Relaxed crystal structures

Sr3CrO5 (Pmmm), relaxed in r2SCAN+U:
{"group": "Pmmm", "cell": {"a": 3.693, "b": 3.805, "c": 8.908}, "sites": [["Sr", "1a", 0, 0, 0], ["Sr", "2t", 0.5, 0.5, 0.2896], ["Cr", "1c", 0, 0, 0.5], ["O", "1d", 0.5, 0, 0.5], ["O", "1f", 0.5, 0.5, 0], ["O", "1g", 0, 0.5, 0.5], ["O", "2q", 0, 0, 0.2766]]}

Ba4CrO5 (Cmcm), relaxed in r2SCAN+U:
{"group": "Cmcm", "cell": {"a": 3.901, "b": 50.528, "c": 3.974}, "sites": [["Cr", "4c", 0, 0.0208, 0.25], ["Ba", "4c", 0, 0.4416, 0.25], ["Ba", "4c", 0, 0.1134, 0.25], ["Ba", "4c", 0, 0.332, 0.25], ["Ba", "4c", 0, 0.2227, 0.25], ["O", "4c", 0, 0.9813, 0.25], ["O", "4c", 0, 0.0604, 0.25], ["O", "4c", 0, 0.3869, 0.25], ["O", "4c", 0, 0.1681, 0.25], ["O", "4c", 0, 0.2774, 0.25]]}

Ba4CrO5 (P4/nmm), relaxed in r2SCAN+U:
{"group": "P4/nmm", "origin": 2, "cell": {"a": 3.933, "c": 24.74}, "sites": [["Cr", "2c", 0.25, 0.25, 0.0215], ["Ba", "2c", 0.25, 0.25, 0.8909], ["Ba", "2c", 0.25, 0.25, 0.2205], ["Ba", "2c", 0.25, 0.25, 0.6676], ["Ba", "2c", 0.25, 0.25, 0.4441], ["O", "2a", 0.75, 0.25, 0], ["O", "2c", 0.25, 0.25, 0.1129], ["O", "2c", 0.25, 0.25, 0.7812], ["O", "2c", 0.25, 0.25, 0.3333], ["O", "2c", 0.25, 0.25, 0.5565]]}
